Relaxed surfaces of TaAlO4 (Pbcn)

Miller indices refer to the conventional cell with roughly a = 4.5 Å, b = 11.3 Å, c = 4.8 Å. A slab's termination, or an adsorbate's site, needn't be the most stable one. Unless it was free, the lattice is the bulk crystal's, which may come from another functional.

A (010) slab with Ta2O12 beyond the crystal's formula (Al10O52Ta12), relaxed in r2SCAN:
74
Lattice="4.759 0 0 0 8.9454 0 0 0 33.1238" pbc="T T F"
O 0.6 0.617 7.779
O 1.775 3.852 7.778
O 2.385 4.832 8.332
O 4.749 8.583 8.333
O 2.617 1.162 8.803
O 4.515 3.308 8.804
Al 1.187 2.236 8.991
Ta 3.47 0.081 10.059
Ta 3.661 4.391 10.057
O 0.194 5.75 10.186
O 2.178 7.667 10.186
O 0.356 1.276 10.324
O 2.017 3.196 10.324
O 2.771 1.014 11.65
O 4.361 3.459 11.65
O 2.719 5.455 11.611
O 4.412 7.961 11.611
Ta 1.185 6.707 11.698
Ta 1.187 2.237 11.93
Al 3.562 4.538 13.025
Al 3.57 8.879 13.028
O 0.348 1.02 13.126
O 2.024 3.451 13.133
O 0.376 5.536 13.055
O 1.997 7.882 13.05
O 2.741 1.027 14.38
O 4.393 3.449 14.379
O 2.742 5.533 14.398
O 4.387 7.881 14.4
Al 1.18 4.513 14.471
Al 1.192 8.904 14.458
Ta 3.564 2.244 15.622
Ta 3.566 6.701 15.665
O 0.379 1.007 15.84
O 1.986 7.925 15.848
O 1.997 3.473 15.86
O 0.383 5.485 15.866
O 2.763 1.224 17.258
O 4.377 3.236 17.264
O 2.758 5.702 17.283
O 4.365 7.73 17.276
Ta 1.187 0.008 17.459
Ta 1.184 4.465 17.502
O 0.362 1.176 18.725
Al 3.56 2.196 18.653
O 2.013 3.261 18.745
O 0.361 5.682 18.744
Al 3.571 6.751 18.666
O 2.008 7.773 18.724
O 4.404 3.258 19.991
O 2.727 5.689 19.997
O 2.755 1.173 20.068
Al 1.182 2.171 20.099
Al 1.19 6.775 20.096
O 4.376 7.772 20.074
Ta 3.566 4.472 21.194
Ta 3.565 0.002 21.426
O 0.339 1.254 21.513
O 1.981 3.25 21.474
O 0.391 5.695 21.474
O 2.032 7.694 21.513
O 4.396 3.513 22.8
O 2.736 5.433 22.8
O 2.574 0.959 22.938
O 4.558 7.987 22.937
Ta 1.282 2.318 23.067
Ta 1.091 6.628 23.065
Al 3.567 4.473 24.133
O 2.135 3.401 24.32
O 0.237 5.547 24.321
O 0.006 1.877 24.792
O 2.369 7.071 24.791
O 4.155 2.857 25.346
O 2.979 6.092 25.345

A (010) slab with Ta2O12 beyond the crystal's formula (Al10O52Ta12, net moment 6 μB), relaxed in r2SCAN:
74
Lattice="4.759 0 0 0 8.9454 0 0 0 33.1238" pbc="T T F"
O 1.961 3.785 7.734
O 0.731 7.888 7.686
O 2.469 4.855 8.319
O 4.441 7.832 8.275
O 2.549 1.103 8.735
O 4.543 3.309 8.838
Al 1.297 2.37 9.008
Ta 3.667 4.435 10.004
Ta 3.395 0.172 10.116
O 0.363 1.233 10.191
O 0.214 5.755 10.198
O 2.181 7.672 10.222
O 2.044 3.212 10.378
O 4.347 3.452 11.645
O 2.726 5.456 11.616
O 4.412 7.983 11.603
O 2.748 1.03 11.664
Ta 1.191 6.721 11.684
Ta 1.118 2.289 11.932
Al 3.555 4.554 13.014
Al 3.575 8.857 13.043
O 0.344 1.021 13.116
O 2.012 3.433 13.128
O 0.376 5.533 13.057
O 1.999 7.888 13.063
O 2.745 1.025 14.382
O 4.384 3.448 14.37
O 2.736 5.527 14.399
O 4.393 7.877 14.408
Al 1.166 4.522 14.47
Al 1.196 8.904 14.456
Ta 3.558 2.247 15.621
Ta 3.557 6.697 15.667
O 0.379 1.01 15.836
O 1.99 3.474 15.855
O 0.377 5.483 15.87
O 1.985 7.925 15.851
O 2.756 1.226 17.253
O 4.37 3.235 17.268
O 2.758 5.699 17.288
O 4.365 7.729 17.272
Ta 1.177 0.012 17.457
Ta 1.179 4.462 17.502
O 0.356 1.182 18.725
Al 3.546 2.187 18.654
O 0.366 5.684 18.742
Al 3.575 6.751 18.668
O 2.013 7.778 18.716
O 2.005 3.261 18.753
O 4.391 3.276 19.996
O 2.723 5.688 20.007
O 2.756 1.176 20.067
Al 1.176 2.155 20.11
Al 1.196 6.798 20.081
O 4.378 7.766 20.061
Ta 3.497 4.42 21.191
Ta 3.57 8.933 21.439
O 0.347 1.253 21.508
O 1.968 3.257 21.479
O 0.369 5.679 21.46
O 2.033 7.672 21.52
O 4.424 3.497 22.746
O 2.593 0.954 22.926
O 2.742 5.476 22.933
O 4.56 7.983 22.902
Ta 1.015 6.537 23.008
Ta 1.288 2.274 23.12
Al 3.677 4.339 24.116
O 2.164 3.4 24.285
O 0.17 5.607 24.389
O 0.09 1.854 24.805
O 2.061 7.823 24.849
O 4.341 2.924 25.39
O 3.111 7.767 25.438
